Relaxed structures: GaSb/In0.4375Ga0.5625As0.75Sb0.25 on GaSb(001)

Each layer is strained to the substrate's lattice, and an alloy is one quasirandom cell.

A superlattice of the two layers (As18Ga38In10Sb30), relaxed in r2SCAN:
96
Lattice="8.6394 0 0 0 8.6394 0 0 0 35.7202" pbc="T T T"
Ga 8.622 4.341 0.71
Ga 4.338 4.249 0.765
Ga 8.59 8.633 0.777
Ga 4.369 0.087 0.866
Sb 2.141 0.023 2.289
Sb 2.147 4.31 2.257
Sb 6.493 4.336 2.297
Sb 6.502 0.003 2.384
Ga 2.132 2.172 3.825
Ga 2.16 6.481 3.792
Ga 6.508 2.189 3.85
Ga 6.48 6.467 3.861
Sb 4.314 2.17 5.341
Sb 0.006 2.173 5.391
Sb 0.016 6.475 5.359
Sb 4.305 6.476 5.356
Ga 4.316 0.006 6.879
Ga 0.007 4.33 6.903
Ga 4.314 4.319 6.883
Ga 0.004 8.636 6.896
Sb 2.164 0 8.427
Sb 2.164 4.321 8.418
Sb 6.476 4.323 8.412
Sb 6.476 8.637 8.422
Ga 2.161 2.17 9.945
Ga 6.478 2.167 9.948
Ga 2.162 6.47 9.949
Ga 6.475 6.472 9.952
Sb 0.005 2.175 11.475
Sb 4.314 2.176 11.477
Sb 0.003 6.464 11.479
Sb 4.314 6.462 11.479
Ga 0.013 0.003 12.976
Ga 0.001 4.317 13.042
Ga 4.317 4.319 13.042
Ga 4.303 8.638 12.969
Sb 6.473 0.003 14.452
Sb 2.163 8.636 14.519
Sb 2.16 4.32 14.593
Sb 6.477 4.311 14.578
Ga 6.464 2.094 16.049
Ga 6.48 6.539 16.022
Ga 2.172 2.126 16.091
Ga 2.156 6.511 16.101
Sb 8.618 2.042 17.568
Sb 4.338 2.061 17.62
Sb 4.357 6.568 17.577
Sb 8.599 6.574 17.584
In 4.45 4.334 19.226
In 8.507 4.295 19.167
Ga 4.344 8.611 19.241
Ga 8.61 8.637 19.234
As 2.154 8.575 20.549
As 6.479 0.009 20.632
Sb 2.133 4.398 20.736
As 6.507 4.304 20.852
Ga 6.555 6.54 22.046
Ga 6.474 2.098 22.109
Ga 2.071 6.637 22.081
In 2.179 2.024 22.182
As 8.626 6.609 23.447
As 8.52 2.041 23.511
Sb 4.321 6.508 23.506
As 4.448 2.135 23.584
Ga 8.586 0 24.887
In 8.611 4.327 24.885
Ga 4.369 0.079 24.954
Ga 4.364 4.24 24.958
As 2.148 0.051 26.161
As 2.253 4.249 26.288
As 6.488 8.585 26.269
As 6.399 4.372 26.399
Ga 6.455 6.542 27.645
In 2.184 6.515 27.654
In 6.469 2.088 27.844
In 2.17 2.093 27.855
Sb 8.528 6.567 29.239
Sb 4.432 6.59 29.291
As 4.333 2.033 29.411
As 8.627 2.037 29.356
Ga 8.595 0.061 30.833
In 8.509 4.231 30.776
In 4.456 4.255 30.826
Ga 4.363 0.053 30.895
As 2.131 8.597 32.158
As 6.508 0.052 32.283
Sb 2.14 4.404 32.331
As 6.507 4.284 32.462
Ga 6.569 6.534 33.639
Ga 2.051 6.643 33.678
In 2.155 2.043 33.787
Ga 6.501 2.124 33.761
Sb 4.323 6.539 35.081
As 8.62 6.536 35.08
As 4.43 2.123 35.175
As 8.539 2.131 35.189
